Relaxed structures from a DFT study of cyclo[C(C(CH2)(CH3))CHCHC(CH3)CHCH] adsorbed on Ru(10-11)

They can include metastable forms and reference structures, such as a clean host or a free molecule. Learned potentials proposed many of the starting structures, and made any amorphous part.

A slab (C10H12Ru96), relaxed in rev-vdW-DF2 with the first 48 atoms held:
118
Lattice="12.7002 0 0 -2.2867 12.4927 0 0 0 25" pbc="T T F"
Ru -0.196 1.928 6
Ru 6.154 1.928 6
Ru 1.54 4.01 6
Ru 7.89 4.01 6
Ru 3.275 6.092 6
Ru 9.625 6.092 6
Ru -1.339 8.174 6
Ru 5.011 8.174 6
Ru 0.396 10.256 6
Ru 6.746 10.256 6
Ru 2.132 12.338 6
Ru 8.482 12.338 6
Ru 2.401 1.528 6.343
Ru 8.751 1.528 6.343
Ru 4.136 3.61 6.343
Ru 10.486 3.61 6.343
Ru -0.478 5.692 6.343
Ru 5.872 5.692 6.343
Ru 1.257 7.774 6.343
Ru 7.607 7.774 6.343
Ru 2.993 9.856 6.343
Ru 9.343 9.856 6.343
Ru -1.622 11.938 6.343
Ru 4.728 11.938 6.343
Ru 4.419 1.61 8.058
Ru 10.769 1.61 8.058
Ru -0.196 3.692 8.058
Ru 6.154 3.692 8.058
Ru 1.54 5.774 8.058
Ru 7.89 5.774 8.058
Ru 3.275 7.856 8.058
Ru 9.625 7.856 8.058
Ru -1.339 9.939 8.058
Ru 5.011 9.939 8.058
Ru 0.396 12.021 8.058
Ru 6.746 12.021 8.058
Ru 0.665 1.21 8.401
Ru 7.015 1.21 8.401
Ru 2.401 3.292 8.401
Ru 8.751 3.292 8.401
Ru 4.136 5.374 8.401
Ru 10.486 5.374 8.401
Ru -0.478 7.456 8.401
Ru 5.872 7.456 8.401
Ru 1.257 9.539 8.401
Ru 7.607 9.539 8.401
Ru 2.993 11.621 8.401
Ru 9.343 11.621 8.401
Ru 2.671 1.293 10.149
Ru 4.422 3.37 10.145
Ru 7.884 7.55 10.146
Ru 9.598 9.648 10.089
Ru -1.366 11.72 10.101
Ru 9.033 1.294 10.153
Ru 10.759 3.379 10.157
Ru -0.198 5.462 10.167
Ru 6.149 5.457 10.156
Ru 1.531 7.549 10.181
Ru 3.266 9.626 10.157
Ru 5.009 11.713 10.155
Ru 5.275 0.893 10.481
Ru 11.631 0.9 10.474
Ru 0.653 2.992 10.491
Ru 7.019 2.973 10.48
Ru 2.386 5.055 10.458
Ru 8.748 5.067 10.481
Ru 4.11 7.147 10.484
Ru 10.501 7.161 10.501
Ru -0.481 9.228 10.527
Ru 5.851 9.222 10.48
Ru 1.243 11.283 10.499
Ru 7.602 11.303 10.467
Ru 0.982 0.94 12.13
Ru 7.328 0.958 12.148
Ru 2.72 3.014 12.121
Ru 9.059 3.031 12.146
Ru 4.463 5.103 12.121
Ru 10.774 5.098 12.142
Ru 6.175 7.197 12.138
Ru 7.926 9.277 12.127
Ru 3.319 11.389 12.141
Ru 9.634 11.371 12.109
Ru -0.227 7.216 12.191
Ru 1.566 9.333 12.202
Ru 3.55 0.59 12.422
Ru 9.895 0.571 12.426
Ru 11.624 2.645 12.426
Ru 5.281 2.654 12.424
Ru 7.018 4.742 12.429
Ru 8.726 6.808 12.422
Ru 4.194 8.931 12.419
Ru 5.886 10.994 12.424
Ru 0.666 4.685 12.459
Ru 2.481 6.775 12.514
Ru 10.458 8.906 12.52
Ru -0.495 11.003 12.538
C 1.928 5.587 14.299
C -0.332 7.508 14.348
H 0.887 5.163 14.45
C 1.047 7.952 14.399
C 1.333 9.372 14.379
C -1.417 8.488 14.489
C 0.244 10.338 14.514
C 2.136 6.993 14.6
C -1.122 9.901 14.633
H 2.68 4.899 14.691
H -0.546 6.527 14.782
H 2.294 9.693 14.789
H 10.389 8.127 15.013
H 0.502 11.289 14.993
H 3.802 8.325 15.106
H 9.566 10.536 15.165
H -1.911 11.826 15.263
H 4.11 6.604 15.378
C 3.335 7.381 15.438
C 10.612 10.754 15.426
H 3.042 7.509 16.496
H 10.75 10.541 16.502

A slab (C10H12Ru96), relaxed in rev-vdW-DF2 with the first 48 atoms held:
118
Lattice="12.7002 0 0 -2.2867 12.4927 0 0 0 25" pbc="T T F"
Ru -0.196 1.928 6
Ru 6.154 1.928 6
Ru 1.54 4.01 6
Ru 7.89 4.01 6
Ru 3.275 6.092 6
Ru 9.625 6.092 6
Ru -1.339 8.174 6
Ru 5.011 8.174 6
Ru 0.396 10.256 6
Ru 6.746 10.256 6
Ru 2.132 12.338 6
Ru 8.482 12.338 6
Ru 2.401 1.528 6.343
Ru 8.751 1.528 6.343
Ru 4.136 3.61 6.343
Ru 10.486 3.61 6.343
Ru -0.478 5.692 6.343
Ru 5.872 5.692 6.343
Ru 1.257 7.774 6.343
Ru 7.607 7.774 6.343
Ru 2.993 9.856 6.343
Ru 9.343 9.856 6.343
Ru -1.622 11.938 6.343
Ru 4.728 11.938 6.343
Ru 4.419 1.61 8.058
Ru 10.769 1.61 8.058
Ru -0.196 3.692 8.058
Ru 6.154 3.692 8.058
Ru 1.54 5.774 8.058
Ru 7.89 5.774 8.058
Ru 3.275 7.856 8.058
Ru 9.625 7.856 8.058
Ru -1.339 9.939 8.058
Ru 5.011 9.939 8.058
Ru 0.396 12.021 8.058
Ru 6.746 12.021 8.058
Ru 0.665 1.21 8.401
Ru 7.015 1.21 8.401
Ru 2.401 3.292 8.401
Ru 8.751 3.292 8.401
Ru 4.136 5.374 8.401
Ru 10.486 5.374 8.401
Ru -0.478 7.456 8.401
Ru 5.872 7.456 8.401
Ru 1.257 9.539 8.401
Ru 7.607 9.539 8.401
Ru 2.993 11.621 8.401
Ru 9.343 11.621 8.401
Ru 9.024 1.296 10.15
Ru -0.214 5.476 10.129
Ru 1.524 7.543 10.141
Ru 7.882 7.553 10.146
Ru 2.678 1.304 10.162
Ru 4.413 3.385 10.184
Ru 10.765 3.383 10.156
Ru 6.149 5.463 10.152
Ru 3.268 9.625 10.15
Ru 9.619 9.623 10.15
Ru -1.355 11.706 10.151
Ru 5.01 11.707 10.152
Ru 5.266 0.901 10.474
Ru 11.616 0.901 10.483
Ru 0.663 2.978 10.485
Ru 7.001 2.991 10.473
Ru 2.39 5.046 10.504
Ru 8.733 5.056 10.48
Ru 4.12 7.124 10.491
Ru 10.491 7.137 10.476
Ru -0.484 9.232 10.471
Ru 5.864 9.23 10.478
Ru 1.255 11.32 10.487
Ru 7.604 11.307 10.48
Ru 0.959 0.925 12.121
Ru 7.318 0.959 12.139
Ru 9.054 3.026 12.132
Ru 10.754 5.151 12.141
Ru -0.19 7.23 12.138
Ru 6.186 7.241 12.13
Ru 1.562 9.292 12.144
Ru 7.915 9.288 12.143
Ru 3.313 11.363 12.141
Ru 9.644 11.361 12.146
Ru 2.678 3.001 12.183
Ru 4.467 5.149 12.223
Ru 3.546 0.505 12.419
Ru 9.882 0.581 12.424
Ru 11.609 2.638 12.448
Ru 7.078 4.762 12.415
Ru 8.749 6.838 12.421
Ru 2.387 6.872 12.427
Ru 4.137 8.926 12.425
Ru 10.484 8.905 12.432
Ru -0.488 10.974 12.42
Ru 5.868 10.992 12.43
Ru 5.317 2.618 12.548
Ru 0.624 4.745 12.515
C 3.404 5.26 14.197
C 2.811 2.836 14.333
C 2.365 4.217 14.282
C -0.103 3.676 14.381
C 4.8 4.918 14.367
C 4.23 2.511 14.54
H 0.119 2.59 14.455
C 5.228 3.529 14.599
C 0.985 4.617 14.6
H 3.127 6.271 14.552
H 2.104 2.107 14.739
H 5.456 5.699 14.764
H 11.663 3.961 14.875
H 4.446 1.553 15.025
H 7.306 3.972 15.059
H 1.29 6.692 15.252
H 6.837 2.284 15.358
C 6.485 3.324 15.413
H -0.353 6.075 15.44
C 0.708 5.796 15.507
H 6.291 3.578 16.471
H 0.933 5.527 16.555

A slab (C10H12Ru96), relaxed in rev-vdW-DF2 with the first 48 atoms held:
118
Lattice="12.7002 0 0 -2.2867 12.4927 0 0 0 25" pbc="T T F"
Ru -0.196 1.928 6
Ru 6.154 1.928 6
Ru 1.54 4.01 6
Ru 7.89 4.01 6
Ru 3.275 6.092 6
Ru 9.625 6.092 6
Ru -1.339 8.174 6
Ru 5.011 8.174 6
Ru 0.396 10.256 6
Ru 6.746 10.256 6
Ru 2.132 12.338 6
Ru 8.482 12.338 6
Ru 2.401 1.528 6.343
Ru 8.751 1.528 6.343
Ru 4.136 3.61 6.343
Ru 10.486 3.61 6.343
Ru -0.478 5.692 6.343
Ru 5.872 5.692 6.343
Ru 1.257 7.774 6.343
Ru 7.607 7.774 6.343
Ru 2.993 9.856 6.343
Ru 9.343 9.856 6.343
Ru -1.622 11.938 6.343
Ru 4.728 11.938 6.343
Ru 4.419 1.61 8.058
Ru 10.769 1.61 8.058
Ru -0.196 3.692 8.058
Ru 6.154 3.692 8.058
Ru 1.54 5.774 8.058
Ru 7.89 5.774 8.058
Ru 3.275 7.856 8.058
Ru 9.625 7.856 8.058
Ru -1.339 9.939 8.058
Ru 5.011 9.939 8.058
Ru 0.396 12.021 8.058
Ru 6.746 12.021 8.058
Ru 0.665 1.21 8.401
Ru 7.015 1.21 8.401
Ru 2.401 3.292 8.401
Ru 8.751 3.292 8.401
Ru 4.136 5.374 8.401
Ru 10.486 5.374 8.401
Ru -0.478 7.456 8.401
Ru 5.872 7.456 8.401
Ru 1.257 9.539 8.401
Ru 7.607 9.539 8.401
Ru 2.993 11.621 8.401
Ru 9.343 11.621 8.401
Ru 2.666 1.304 10.132
Ru 4.399 3.389 10.139
Ru -0.203 5.463 10.148
Ru 6.148 5.458 10.148
Ru 9.625 9.621 10.148
Ru -1.353 11.714 10.146
Ru 9.018 1.298 10.164
Ru 10.761 3.382 10.151
Ru 1.529 7.549 10.162
Ru 7.886 7.537 10.151
Ru 3.261 9.643 10.157
Ru 5.006 11.71 10.163
Ru 5.299 0.874 10.493
Ru 11.607 0.894 10.483
Ru 7.01 2.946 10.503
Ru 0.656 2.984 10.477
Ru 2.392 5.074 10.485
Ru 8.745 5.056 10.481
Ru 10.48 7.138 10.479
Ru 4.129 7.158 10.485
Ru -0.47 9.228 10.489
Ru 5.848 9.235 10.483
Ru 1.273 11.29 10.501
Ru 7.592 11.313 10.476
Ru 0.946 0.963 12.14
Ru 2.677 3.057 12.144
Ru 9.073 3.07 12.143
Ru 4.444 5.124 12.141
Ru 10.792 5.116 12.145
Ru -0.209 7.2 12.139
Ru 6.202 7.184 12.135
Ru 7.944 9.257 12.13
Ru 9.657 11.35 12.136
Ru 1.536 9.274 12.182
Ru 3.269 11.396 12.178
Ru 7.307 1.001 12.257
Ru 3.483 0.609 12.388
Ru 9.945 0.588 12.431
Ru 5.224 2.692 12.401
Ru 11.626 2.664 12.425
Ru 7.003 4.737 12.423
Ru 0.652 4.75 12.424
Ru 2.373 6.781 12.44
Ru 8.751 6.817 12.431
Ru 10.484 8.907 12.429
Ru -0.492 11.006 12.417
Ru 4.174 8.828 12.486
Ru 5.998 10.949 12.498
C 2.714 8.547 14.191
C 6.188 0.315 14.298
H 1.869 9.273 14.329
C 3.466 11.42 14.302
C 7.561 0.716 14.424
C 4.464 10.362 14.493
C 6.257 12.116 14.469
H 5.427 1.054 14.574
H 2.402 7.566 14.612
C 4.063 8.967 14.61
C 5.851 10.75 14.648
H 2.473 11.24 14.729
H 7.271 12.375 14.816
H 8.87 2.37 14.953
H 7.135 2.759 15.019
H 6.572 10.029 15.032
C 7.876 1.969 15.212
H 5.957 8.035 15.169
H 4.551 6.969 15.25
C 4.888 7.999 15.427
H 7.872 1.74 16.294
H 4.786 8.223 16.505

A slab (C10H12Ru96), relaxed in rev-vdW-DF2 with the first 48 atoms held:
118
Lattice="12.7002 0 0 -2.2867 12.4927 0 0 0 25" pbc="T T F"
Ru -0.196 1.928 6
Ru 6.154 1.928 6
Ru 1.54 4.01 6
Ru 7.89 4.01 6
Ru 3.275 6.092 6
Ru 9.625 6.092 6
Ru -1.339 8.174 6
Ru 5.011 8.174 6
Ru 0.396 10.256 6
Ru 6.746 10.256 6
Ru 2.132 12.338 6
Ru 8.482 12.338 6
Ru 2.401 1.528 6.343
Ru 8.751 1.528 6.343
Ru 4.136 3.61 6.343
Ru 10.486 3.61 6.343
Ru -0.478 5.692 6.343
Ru 5.872 5.692 6.343
Ru 1.257 7.774 6.343
Ru 7.607 7.774 6.343
Ru 2.993 9.856 6.343
Ru 9.343 9.856 6.343
Ru -1.622 11.938 6.343
Ru 4.728 11.938 6.343
Ru 4.419 1.61 8.058
Ru 10.769 1.61 8.058
Ru -0.196 3.692 8.058
Ru 6.154 3.692 8.058
Ru 1.54 5.774 8.058
Ru 7.89 5.774 8.058
Ru 3.275 7.856 8.058
Ru 9.625 7.856 8.058
Ru -1.339 9.939 8.058
Ru 5.011 9.939 8.058
Ru 0.396 12.021 8.058
Ru 6.746 12.021 8.058
Ru 0.665 1.21 8.401
Ru 7.015 1.21 8.401
Ru 2.401 3.292 8.401
Ru 8.751 3.292 8.401
Ru 4.136 5.374 8.401
Ru 10.486 5.374 8.401
Ru -0.478 7.456 8.401
Ru 5.872 7.456 8.401
Ru 1.257 9.539 8.401
Ru 7.607 9.539 8.401
Ru 2.993 11.621 8.401
Ru 9.343 11.621 8.401
Ru 9.036 1.299 10.15
Ru 10.747 3.394 10.099
Ru -0.21 5.465 10.113
Ru 1.511 7.562 10.098
Ru 3.265 9.623 10.149
Ru 2.662 1.298 10.156
Ru 4.41 3.386 10.156
Ru 6.146 5.467 10.155
Ru 7.888 7.548 10.154
Ru 9.623 9.626 10.156
Ru -1.351 11.716 10.166
Ru 5.006 11.707 10.156
Ru 5.266 0.909 10.488
Ru 11.625 0.913 10.496
Ru 0.657 2.983 10.504
Ru 6.993 2.985 10.483
Ru 2.397 5.073 10.51
Ru 8.734 5.058 10.472
Ru 4.115 7.118 10.509
Ru 10.486 7.142 10.469
Ru -0.477 9.233 10.47
Ru 5.865 9.223 10.48
Ru 1.246 11.325 10.476
Ru 7.603 11.301 10.48
Ru 7.327 0.953 12.138
Ru 2.694 3.024 12.131
Ru 9.088 3.025 12.137
Ru 10.792 5.117 12.116
Ru -0.176 7.207 12.107
Ru 6.202 7.224 12.138
Ru 1.578 9.261 12.132
Ru 7.923 9.282 12.146
Ru 9.643 11.344 12.141
Ru 3.301 11.361 12.142
Ru 0.954 0.948 12.197
Ru 4.462 5.149 12.213
Ru 3.55 0.503 12.421
Ru 9.876 0.558 12.422
Ru 7.087 4.755 12.419
Ru 8.767 6.825 12.422
Ru 4.146 8.93 12.424
Ru 10.493 8.897 12.428
Ru -0.468 10.957 12.423
Ru 5.869 10.986 12.431
Ru 5.338 2.627 12.454
Ru 11.6 2.651 12.531
Ru 0.637 4.749 12.55
Ru 2.406 6.84 12.544
H 0.963 1.293 14.168
C 0.029 1.942 14.221
C 2.761 3.132 14.249
C 4.067 3.776 14.205
C 1.561 3.966 14.392
C 4.249 5.2 14.393
H 4.926 3.14 14.546
C 0.233 3.361 14.524
C 1.722 5.405 14.526
C 3.036 6.021 14.486
H 2.742 2.146 14.727
H 12.005 1.417 14.854
H 6.361 5.083 14.911
H 0.942 5.97 15.035
H 5.681 6.729 14.967
H 3.148 6.958 15.046
C 5.459 5.668 15.167
H 10.95 3.513 15.382
H -0.889 5.056 15.35
C 11.94 3.976 15.496
H 5.282 5.549 16.253
H -0.411 3.804 16.531
